Relaxed structures from a DFT study of N on Te's site at the coherent twin boundary on (111) in ZnTe (F-43m)

They can include metastable forms and reference structures, such as a clean host or a free molecule. Learned potentials proposed many of the starting structures, and made any amorphous part.

A guest at one site (NTe119Zn120, charge -1), relaxed in r2SCAN:
240
Lattice="12.9704 -7.4884 0 0 14.9769 0 0 0 35.3345" pbc="T T T"
Zn 10.823 -3.753 0.045
Zn 6.49 -3.745 0.012
Zn 0.004 0.002 0.03
Zn 4.32 0.002 0.03
Zn 8.65 -0.003 0.012
Zn 2.162 3.74 0.03
Zn 6.471 3.736 0.044
Zn 10.805 3.744 0.012
Zn 0.002 7.492 0.012
Zn 4.322 7.492 0.012
Zn 8.644 7.485 0.012
Zn 2.162 11.249 0.044
Te 10.842 -3.764 2.692
Te 6.494 -3.747 2.651
Te 0.003 0.002 2.674
Te 4.32 0.002 2.674
Te 8.654 -0.006 2.651
Te 2.162 3.741 2.674
Te 6.452 3.725 2.692
Te 10.8 3.741 2.651
Te 0.002 7.497 2.651
Te 4.322 7.497 2.651
Te 8.64 7.483 2.651
Te 2.162 11.271 2.692
Zn 8.656 -4.997 3.548
Zn 6.489 -1.25 3.545
Zn 10.817 -1.254 3.548
Zn 8.638 2.491 3.548
Zn 2.162 6.245 3.545
Zn 6.476 6.235 3.548
Zn 10.805 6.238 3.545
Zn 0.001 9.995 3.548
Zn 4.323 9.995 3.548
Zn 2.162 -1.203 3.639
Zn 0.039 2.473 3.639
Zn 4.284 2.473 3.639
Te 10.825 -1.253 6.185
Te 6.487 -1.249 6.176
Te 8.634 2.485 6.185
Te 12.967 2.513 6.185
Te 2.162 6.243 6.176
Te 6.469 6.235 6.185
Te 10.806 6.239 6.176
Te 4.327 10.001 6.185
Te 8.66 9.973 6.185
Te 2.162 -1.147 6.289
Te 0.088 2.446 6.289
Te 4.236 2.445 6.289
Zn 10.835 -6.238 7.083
Zn 4.308 -2.474 7.083
Zn 8.651 -2.498 7.054
Zn 10.809 1.248 7.069
Zn 6.459 1.25 7.083
Zn 0.011 4.968 7.083
Zn 4.312 4.968 7.083
Zn 8.643 4.99 7.054
Zn 2.162 8.741 7.054
Zn 6.485 8.737 7.069
Zn 0.015 12.503 7.083
Zn 2.162 1.248 7.719
Te 10.953 -6.232 9.722
Te 8.663 -2.506 9.706
Te 4.244 -2.376 9.722
N 2.162 1.248 9.703
Te 10.809 1.248 9.72
Te 6.341 1.256 9.722
Te 0.065 4.864 9.722
Te 4.258 4.863 9.722
Te 8.631 4.983 9.706
Te 6.485 8.736 9.72
Te 2.162 8.755 9.706
Te 0.079 12.601 9.722
Zn 2.161 -0.623 10.361
Zn 0.541 2.184 10.361
Zn 3.782 2.184 10.361
Zn 6.481 -1.246 10.549
Zn 2.161 6.236 10.549
Zn 10.812 6.242 10.549
Zn 8.725 -5.024 10.559
Zn 10.875 -1.3 10.559
Zn 8.568 2.465 10.559
Zn 6.419 6.188 10.559
Zn 0.012 10.068 10.559
Zn 4.311 10.068 10.559
Te 2.162 -1.177 13.086
Te 0.061 2.461 13.086
Te 4.262 2.461 13.086
Te 10.825 -1.256 13.212
Te 6.477 -1.244 13.215
Te 8.632 2.485 13.212
Te 12.969 2.514 13.212
Te 2.162 6.231 13.215
Te 6.469 6.233 13.212
Te 10.816 6.245 13.215
Te 4.325 10.003 13.212
Te 8.662 9.974 13.212
Zn 10.873 -3.782 14.012
Zn 6.42 3.707 14.012
Zn 2.162 11.308 14.012
Zn 6.499 -3.736 14.081
Zn 0.032 0.018 14.075
Zn 4.292 0.018 14.075
Zn 8.646 -0.016 14.081
Zn 2.162 3.707 14.075
Zn 10.795 3.752 14.081
Zn 0.014 7.496 14.081
Zn 4.309 7.496 14.081
Zn 8.647 7.472 14.081
Te 10.831 -3.757 16.695
Te 6.491 -3.746 16.741
Te 0.003 0.001 16.734
Te 4.321 0.001 16.734
Te 8.651 -0.005 16.742
Te 2.162 3.741 16.734
Te 6.463 3.731 16.695
Te 10.803 3.743 16.742
Te 0.002 7.494 16.741
Te 4.322 7.494 16.742
Te 8.643 7.484 16.741
Te 2.162 11.258 16.695
Zn 10.812 -6.241 17.61
Zn 4.322 -2.493 17.61
Zn 8.669 -2.509 17.599
Zn 2.162 1.248 17.62
Zn 6.482 1.247 17.61
Zn 10.809 1.248 17.622
Zn 0.002 4.989 17.61
Zn 4.321 4.989 17.61
Zn 8.625 4.979 17.599
Zn 6.485 8.736 17.622
Zn 2.162 8.762 17.599
Zn 0.001 12.484 17.61
Te 10.809 -6.24 20.271
Te 4.323 -2.497 20.271
Te 8.655 -2.501 20.265
Te 2.162 1.248 20.28
Te 6.485 1.248 20.271
Te 10.809 1.248 20.281
Te 0 4.992 20.271
Te 4.324 4.992 20.271
Te 8.639 4.987 20.265
Te 2.162 8.745 20.265
Te 6.485 8.736 20.281
Te 0.001 12.48 20.271
Zn 6.49 -1.251 21.149
Zn 2.162 6.246 21.149
Zn 10.804 6.237 21.149
Zn 8.649 -4.993 21.16
Zn 10.81 -1.25 21.16
Zn 2.162 -1.249 21.16
Zn 0 2.496 21.16
Zn 4.324 2.496 21.16
Zn 8.645 2.496 21.161
Zn 6.484 6.238 21.16
Zn 0.001 9.986 21.16
Zn 4.323 9.986 21.161
Te 8.648 -4.993 23.817
Te 2.162 -1.249 23.817
Te 6.487 -1.249 23.809
Te 10.809 -1.249 23.817
Te 0 2.496 23.817
Te 4.324 2.496 23.817
Te 8.646 2.496 23.817
Te 2.162 6.242 23.809
Te 6.485 6.24 23.817
Te 10.807 6.239 23.809
Te 0 9.985 23.817
Te 4.323 9.985 23.817
Zn 6.486 -3.743 24.709
Zn 10.809 -3.745 24.71
Zn 4.326 -0.002 24.708
Zn 8.646 -0.001 24.709
Zn 2.162 3.746 24.708
Zn 6.485 3.744 24.71
Zn 10.808 3.745 24.709
Zn 0.001 7.488 24.709
Zn 4.322 7.488 24.709
Zn 8.648 7.487 24.709
Zn 12.968 7.487 24.708
Zn 2.162 11.233 24.71
Te 6.486 -3.744 27.373
Te 10.81 -3.745 27.373
Te 4.325 -0.001 27.373
Te 8.647 -0.001 27.373
Te 2.162 3.746 27.373
Te 6.485 3.744 27.373
Te 10.808 3.745 27.373
Te 0.001 7.489 27.373
Te 4.323 7.488 27.373
Te 8.647 7.487 27.373
Te 12.969 7.487 27.373
Te 2.162 11.233 27.373
Zn 8.648 -4.993 28.268
Zn 2.162 -1.247 28.268
Zn 6.487 -1.249 28.273
Zn 10.81 -1.249 28.268
Zn 0.001 2.496 28.268
Zn 4.323 2.496 28.268
Zn 8.647 2.496 28.268
Zn 2.162 6.241 28.273
Zn 6.485 6.24 28.268
Zn 10.808 6.24 28.273
Zn 0.001 9.985 28.268
Zn 4.324 9.985 28.268
Te 8.649 -4.994 30.915
Te 6.489 -1.25 30.922
Te 2.162 -1.248 30.917
Te 10.811 -1.25 30.915
Te 0.001 2.496 30.917
Te 4.323 2.496 30.917
Te 8.645 2.495 30.915
Te 2.162 6.244 30.922
Te 6.483 6.239 30.915
Te 10.806 6.238 30.922
Te 0 9.987 30.915
Te 4.324 9.987 30.915
Zn 10.811 -6.241 31.815
Zn 4.323 -2.495 31.815
Zn 8.653 -2.5 31.816
Zn 2.162 1.248 31.813
Zn 6.484 1.248 31.815
Zn 10.809 1.248 31.805
Zn 0.001 4.991 31.815
Zn 4.323 4.991 31.815
Zn 8.641 4.989 31.816
Zn 2.162 8.743 31.816
Zn 6.486 8.736 31.805
Zn 0.001 12.482 31.815
Te 10.809 1.248 34.448
Te 6.485 8.736 34.448
Te 10.811 -6.243 34.462
Te 4.324 -2.493 34.462
Te 8.661 -2.504 34.463
Te 2.162 1.248 34.459
Te 6.483 1.246 34.462
Te 0.003 4.991 34.462
Te 4.32 4.991 34.461
Te 8.633 4.984 34.463
Te 2.162 8.752 34.463
Te -0.001 12.484 34.462

A guest at one site (NTe119Zn120, charge -1), relaxed in r2SCAN:
240
Lattice="12.9704 -7.4884 0 0 14.9769 0 0 0 35.3345" pbc="T T T"
Zn 6.485 -3.736 0.017
Zn 10.816 -3.748 0.017
Zn 0 0 0.02
Zn 8.647 0 0.02
Zn 10.802 3.741 0.017
Zn 0.007 7.485 0.017
Zn 4.324 7.489 0.02
Zn 8.641 7.485 0.017
Zn 2.162 11.241 0.017
Zn 4.324 0.046 0.104
Zn 2.202 3.722 0.104
Zn 6.446 3.722 0.105
Te 6.486 -3.736 2.655
Te 10.816 -3.748 2.655
Te 0.015 0.009 2.651
Te 8.632 0.009 2.651
Te 10.802 3.74 2.655
Te 0.007 7.485 2.655
Te 4.324 7.472 2.651
Te 8.64 7.485 2.655
Te 2.162 11.241 2.655
Te 4.324 0.107 2.756
Te 2.254 3.691 2.756
Te 6.393 3.691 2.756
Zn 8.647 -4.992 3.539
Zn 2.197 -1.238 3.545
Zn 6.451 -1.238 3.545
Zn 10.796 -1.24 3.512
Zn 0.026 2.521 3.545
Zn 8.621 2.521 3.545
Zn 2.153 6.206 3.545
Zn 6.494 6.205 3.545
Zn 10.822 6.248 3.512
Zn 0 9.985 3.539
Zn 4.324 9.97 3.512
Zn 4.323 2.496 4.185
Te 8.647 -4.992 6.181
Te 10.796 -1.241 6.153
Te 2.218 -1.114 6.174
Te 6.429 -1.114 6.174
Te 0.145 2.478 6.174
N 4.323 2.496 6.166
Te 8.502 2.478 6.174
Te 2.25 6.124 6.174
Te 6.397 6.124 6.174
Te 10.821 6.248 6.153
Te 0 9.985 6.18
Te 4.323 9.97 6.153
Zn 2.702 1.56 6.822
Zn 5.945 1.56 6.822
Zn 4.324 4.369 6.821
Zn 10.887 -6.217 7.018
Zn 4.324 -2.483 6.985
Zn 8.588 -2.44 7.018
Zn 10.731 1.272 7.018
Zn 0.011 4.986 6.985
Zn 8.636 4.986 6.985
Zn 2.18 8.657 7.018
Zn 6.467 8.657 7.018
Zn 0.06 12.537 7.018
Te 2.229 1.287 9.568
Te 6.417 1.287 9.569
Te 4.323 4.914 9.568
Te 10.829 -6.23 9.683
Te 8.628 -2.484 9.683
Te 12.96 -2.49 9.663
Te 10.788 1.258 9.683
Te 8.656 4.998 9.663
Te 2.163 8.714 9.683
Te 6.484 8.714 9.683
Te 0.019 12.493 9.683
Te 4.323 12.469 9.663
Zn 8.646 -4.992 10.546
Zn 2.188 -1.192 10.507
Zn 6.458 -1.192 10.507
Zn 0.061 2.491 10.507
Zn 8.585 2.491 10.507
Zn 2.196 6.19 10.507
Zn 6.45 6.189 10.507
Zn -0.001 9.984 10.546
Zn 10.802 -1.245 10.551
Zn 4.323 2.496 10.621
Zn 10.814 6.244 10.551
Zn 4.323 9.978 10.551
Te 8.647 -4.992 13.205
Te 2.166 -1.233 13.182
Te 6.48 -1.233 13.182
Te 10.808 -1.248 13.209
Te 0.015 2.493 13.182
Te 8.631 2.493 13.182
Te 2.172 6.229 13.182
Te 6.474 6.229 13.182
Te 10.809 6.241 13.209
Te 0 9.985 13.205
Te 4.323 9.984 13.209
Te 4.323 2.496 13.255
Zn 10.821 -3.752 14.071
Zn 6.485 -3.729 14.071
Zn 0.006 0.004 14.08
Zn 4.323 -0.006 14.099
Zn 8.64 0.004 14.08
Zn 2.156 3.747 14.099
Zn 6.49 3.747 14.099
Zn 10.795 3.737 14.071
Zn 0.013 7.481 14.071
Zn 4.323 7.481 14.08
Zn 8.634 7.481 14.071
Zn 2.161 11.247 14.071
Te 6.485 -3.74 16.736
Te 10.812 -3.746 16.736
Te 0.001 0.001 16.741
Te 8.646 0.001 16.741
Te 10.805 3.743 16.736
Te 0.003 7.487 16.736
Te 4.323 7.488 16.741
Te 8.644 7.486 16.736
Te 2.162 11.236 16.736
Te 4.323 -0.004 16.756
Te 2.158 3.746 16.756
Te 6.488 3.746 16.756
Zn 8.649 -2.497 17.622
Zn 12.967 -2.494 17.634
Zn 2.16 1.247 17.633
Zn 6.486 1.247 17.633
Zn 10.811 1.247 17.622
Zn 4.323 4.994 17.633
Zn 8.65 4.994 17.634
Zn 12.968 4.991 17.622
Zn 2.162 8.739 17.622
Zn 6.485 8.739 17.622
Zn 10.806 8.735 17.622
Zn 4.323 12.477 17.634
Te 10.808 -6.24 20.282
Te 8.647 -2.497 20.282
Te 12.968 -2.495 20.29
Te 2.161 1.248 20.29
Te 6.486 1.248 20.29
Te 10.809 1.248 20.282
Te 4.323 4.993 20.29
Te 8.649 4.994 20.29
Te 2.162 8.737 20.282
Te 6.485 8.737 20.282
Te -0.001 12.48 20.282
Te 4.324 12.478 20.29
Zn 8.647 -4.992 21.173
Zn 12.968 -4.993 21.175
Zn 6.487 -1.249 21.175
Zn 10.806 -1.247 21.175
Zn 4.323 2.496 21.176
Zn 8.649 2.496 21.175
Zn 2.161 6.242 21.175
Zn 6.486 6.242 21.175
Zn 10.811 6.242 21.175
Zn 0 9.985 21.173
Zn 4.323 9.982 21.175
Zn 2.16 13.728 21.175
Te 8.647 -4.992 23.827
Te 2.161 -1.248 23.829
Te 6.487 -1.248 23.829
Te 10.808 -1.247 23.828
Te 0 2.495 23.829
Te 4.324 2.496 23.829
Te 8.648 2.495 23.829
Te 2.163 6.242 23.829
Te 6.485 6.242 23.829
Te 10.81 6.241 23.828
Te 0 9.985 23.827
Te 4.324 9.983 23.828
Zn 6.485 -3.744 24.724
Zn 10.809 -3.744 24.724
Zn 0 0 24.73
Zn 4.324 -0.001 24.724
Zn 8.648 0 24.73
Zn 2.161 3.745 24.724
Zn 6.486 3.745 24.724
Zn 10.809 3.745 24.724
Zn 0 7.488 24.724
Zn 4.324 7.489 24.73
Zn 8.647 7.488 24.724
Zn 2.162 11.233 24.724
Te 6.486 -3.742 27.383
Te 10.811 -3.745 27.383
Te 4.324 0 27.384
Te 8.65 -0.001 27.391
Te 2.162 3.745 27.384
Te 6.486 3.745 27.384
Te 10.807 3.744 27.383
Te 0.002 7.488 27.383
Te 4.324 7.492 27.391
Te 8.646 7.488 27.383
Te 12.968 7.487 27.391
Te 2.162 11.235 27.383
Zn 8.647 -4.992 28.278
Zn 10.815 -1.251 28.289
Zn 2.163 -1.247 28.286
Zn 6.485 -1.247 28.286
Zn 0.002 2.497 28.286
Zn 4.324 2.497 28.282
Zn 8.646 2.497 28.286
Zn 2.163 6.24 28.286
Zn 6.485 6.24 28.286
Zn 10.804 6.238 28.289
Zn 0.001 9.985 28.278
Zn 4.324 9.991 28.289
Te 8.647 -4.992 30.92
Te 10.822 -1.256 30.934
Te 2.162 -1.245 30.931
Te 6.486 -1.245 30.931
Te 0.003 2.495 30.931
Te 4.324 2.496 30.926
Te 8.645 2.495 30.931
Te 2.165 6.24 30.931
Te 6.483 6.24 30.931
Te 10.796 6.233 30.934
Te 0 9.985 30.92
Te 4.324 10 30.934
Zn 4.324 -2.48 31.849
Zn 8.651 -2.496 31.817
Zn 10.811 1.245 31.817
Zn 2.166 1.25 31.831
Zn 6.482 1.25 31.831
Zn 0.015 4.984 31.849
Zn 4.324 4.988 31.831
Zn 8.633 4.984 31.849
Zn 12.967 4.993 31.817
Zn 2.164 8.74 31.817
Zn 6.484 8.74 31.817
Zn 10.807 8.734 31.817
Te 4.324 -2.458 34.497
Te 8.654 -2.497 34.457
Te 10.813 1.243 34.457
Te 2.166 1.251 34.475
Te 6.482 1.251 34.475
Te 0.033 4.974 34.497
Te 4.324 4.988 34.475
Te 8.615 4.974 34.497
Te 12.964 4.992 34.457
Te 2.165 8.743 34.457
Te 6.483 8.743 34.457
Te 10.805 8.732 34.457

A guest at one site (NTe119Zn120, charge -1), relaxed in r2SCAN:
240
Lattice="12.9704 -7.4884 0 0 14.9769 0 0 0 35.3345" pbc="T T T"
Zn 6.486 -3.74 0.011
Zn 10.812 -3.747 0.011
Zn 0 0 0.008
Zn 4.324 -0.001 0.008
Zn 8.647 0 0.008
Zn 2.161 3.744 0.008
Zn 6.486 3.744 0.008
Zn 10.805 3.742 0.011
Zn 0.004 7.486 0.011
Zn 4.324 7.488 0.008
Zn 8.643 7.486 0.011
Zn 2.162 11.237 0.011
Te 6.486 -3.735 2.658
Te 10.817 -3.75 2.658
Te 4.324 0 2.654
Te 8.648 -0.001 2.654
Te 2.162 3.744 2.654
Te 6.485 3.744 2.654
Te 10.801 3.739 2.658
Te 0.009 7.484 2.658
Te 4.324 7.49 2.654
Te 8.639 7.484 2.658
Te 2.161 11.242 2.658
Te -0.001 14.976 2.654
Zn 8.647 -4.992 3.544
Zn 10.812 -1.25 3.546
Zn 4.324 2.496 3.545
Zn 10.806 6.238 3.546
Zn 0 9.984 3.544
Zn 4.324 9.988 3.546
Zn 2.161 -1.237 3.566
Zn 6.486 -1.237 3.566
Zn 0.009 2.49 3.566
Zn 8.638 2.49 3.566
Zn 2.172 6.236 3.566
Zn 6.476 6.236 3.566
Te 8.647 -4.993 6.184
Te 10.812 -1.25 6.185
Te 2.164 -1.225 6.21
Te 6.483 -1.225 6.21
Te 0.021 2.486 6.21
Te 4.324 2.496 6.187
Te 8.626 2.486 6.21
Te 2.181 6.227 6.21
Te 6.466 6.227 6.21
Te 10.806 6.238 6.185
Te 0 9.984 6.184
Te 4.324 9.988 6.185
Zn 10.813 -6.239 7.082
Zn 4.324 -2.493 7.091
Zn 8.644 -2.493 7.082
Zn 10.804 1.249 7.082
Zn 0.003 4.99 7.091
Zn 8.644 4.99 7.091
Zn 2.163 8.732 7.082
Zn 6.484 8.732 7.082
Zn 0.004 12.484 7.082
Zn 2.196 1.268 7.168
Zn 6.451 1.268 7.168
Zn 4.324 4.953 7.168
Te 10.815 -6.24 9.729
Te 4.324 -2.479 9.732
Te 8.643 -2.491 9.729
Te 10.802 1.248 9.729
Te 0.015 4.983 9.733
Te 8.632 4.983 9.733
Te 2.164 8.73 9.729
Te 6.483 8.73 9.729
Te 0.004 12.486 9.729
Te 2.251 1.299 9.827
Te 6.396 1.299 9.827
Te 4.324 4.889 9.827
Zn 8.647 -4.993 10.612
Zn 10.823 -1.257 10.6
Zn 2.15 -1.215 10.626
Zn 6.497 -1.215 10.626
Zn 0.024 2.469 10.626
Zn 8.623 2.469 10.626
Zn 2.197 6.233 10.626
Zn 6.45 6.233 10.626
Zn 10.795 6.232 10.6
Zn 0 9.984 10.612
Zn 4.324 10 10.6
Zn 4.323 2.495 11.247
Te 10.82 -1.255 13.24
N 4.324 2.496 13.229
Te 10.798 6.233 13.24
Te 4.324 9.997 13.24
Te 8.647 -4.993 13.252
Te 2.247 -1.132 13.253
Te 6.4 -1.132 13.253
Te 0.144 2.511 13.253
Te 8.504 2.511 13.253
Te 2.22 6.108 13.253
Te 6.427 6.108 13.253
Te 0 9.984 13.251
Zn 4.324 0.624 13.886
Zn 2.703 3.431 13.886
Zn 5.944 3.431 13.886
Zn 10.885 -3.773 14.088
Zn 6.472 -3.664 14.088
Zn 0.012 0.006 14.071
Zn 8.635 0.006 14.071
Zn 10.732 3.716 14.088
Zn 0.063 7.436 14.087
Zn 8.584 7.436 14.088
Zn 4.324 7.474 14.071
Zn 2.176 11.312 14.088
Te 4.324 0.071 16.614
Te 2.224 3.708 16.614
Te 6.424 3.708 16.614
Te 10.823 -3.755 16.742
Te 6.488 -3.727 16.742
Te 0.009 0.005 16.742
Te 8.639 0.005 16.742
Te 10.795 3.733 16.742
Te 0.017 7.481 16.742
Te 4.324 7.478 16.742
Te 8.631 7.481 16.742
Te 2.16 11.25 16.742
Zn 4.324 -2.422 17.541
Zn 0.065 4.954 17.541
Zn 8.582 4.954 17.541
Zn 8.661 -2.487 17.61
Zn 10.807 1.231 17.61
Zn 2.194 1.266 17.604
Zn 6.454 1.266 17.604
Zn 4.324 4.955 17.604
Zn 12.958 5.001 17.61
Zn 2.177 8.743 17.61
Zn 6.471 8.743 17.61
Zn 10.81 8.72 17.61
Te 4.324 -2.471 20.225
Te 0.023 4.979 20.225
Te 8.625 4.979 20.225
Te 8.653 -2.497 20.271
Te 2.165 1.249 20.264
Te 6.483 1.249 20.263
Te 10.813 1.243 20.271
Te 4.324 4.988 20.264
Te 12.965 4.991 20.271
Te 2.164 8.742 20.271
Te 6.483 8.742 20.271
Te 10.805 8.731 20.271
Zn 8.647 -4.993 21.15
Zn 10.831 -1.261 21.128
Zn 2.163 -1.245 21.14
Zn 6.484 -1.245 21.139
Zn 0.004 2.495 21.139
Zn 4.324 2.496 21.15
Zn 8.644 2.495 21.14
Zn 2.164 6.237 21.139
Zn 6.484 6.237 21.14
Zn 10.787 6.227 21.128
Zn 0 9.984 21.15
Zn 4.324 10.01 21.128
Te 8.647 -4.993 23.809
Te 10.817 -1.253 23.794
Te 2.163 -1.249 23.801
Te 6.485 -1.249 23.801
Te 0 2.496 23.801
Te 4.324 2.496 23.809
Te 8.647 2.496 23.801
Te 2.162 6.24 23.801
Te 6.486 6.24 23.801
Te 10.801 6.235 23.794
Te 0 9.984 23.809
Te 4.324 9.993 23.794
Zn 6.485 -3.743 24.695
Zn 10.811 -3.745 24.695
Zn 4.324 -0.001 24.695
Zn 8.652 -0.003 24.683
Zn 2.162 3.744 24.695
Zn 6.486 3.744 24.695
Zn 10.807 3.744 24.695
Zn 0.001 7.487 24.695
Zn 4.324 7.494 24.683
Zn 8.646 7.487 24.695
Zn 12.966 7.485 24.683
Zn 2.163 11.234 24.695
Te 6.485 -3.744 27.361
Te 10.809 -3.744 27.361
Te 4.324 -0.001 27.362
Te 8.649 -0.001 27.354
Te 2.161 3.744 27.362
Te 6.486 3.744 27.362
Te 10.809 3.744 27.361
Te 0 7.488 27.361
Te 4.324 7.49 27.354
Te 8.647 7.488 27.361
Te 2.162 11.233 27.361
Te -0.001 14.976 27.354
Zn 8.647 -4.992 28.254
Zn 2.16 -1.248 28.252
Zn 6.488 -1.248 28.252
Zn 10.809 -1.248 28.253
Zn 0 2.494 28.252
Zn 4.324 2.496 28.253
Zn 8.648 2.494 28.252
Zn 2.164 6.242 28.252
Zn 6.484 6.242 28.252
Zn 10.81 6.241 28.253
Zn 0.001 9.984 28.254
Zn 4.324 9.984 28.253
Te 8.647 -4.992 30.906
Te 2.16 -1.248 30.905
Te 6.487 -1.248 30.905
Te 10.809 -1.248 30.905
Te 0 2.495 30.905
Te 4.324 2.496 30.905
Te 8.648 2.495 30.905
Te 2.163 6.241 30.905
Te 6.485 6.241 30.905
Te 10.809 6.24 30.905
Te 0 9.984 30.906
Te 4.324 9.984 30.905
Zn 10.808 -6.241 31.799
Zn 4.324 -2.496 31.795
Zn 8.648 -2.497 31.799
Zn 2.162 1.248 31.797
Zn 6.486 1.248 31.797
Zn 10.81 1.247 31.799
Zn 0.001 4.992 31.795
Zn 4.324 4.992 31.797
Zn 8.647 4.992 31.795
Zn 2.162 8.737 31.799
Zn 6.486 8.737 31.799
Zn -0.001 12.48 31.799
Te 4.324 -2.496 34.445
Te 8.65 -2.497 34.449
Te 2.162 1.248 34.447
Te 6.485 1.248 34.447
Te 10.811 1.246 34.449
Te 0.001 4.992 34.445
Te 4.324 4.992 34.447
Te 8.646 4.992 34.445
Te 12.968 4.991 34.449
Te 2.163 8.739 34.449
Te 6.485 8.739 34.449
Te 10.807 8.734 34.449
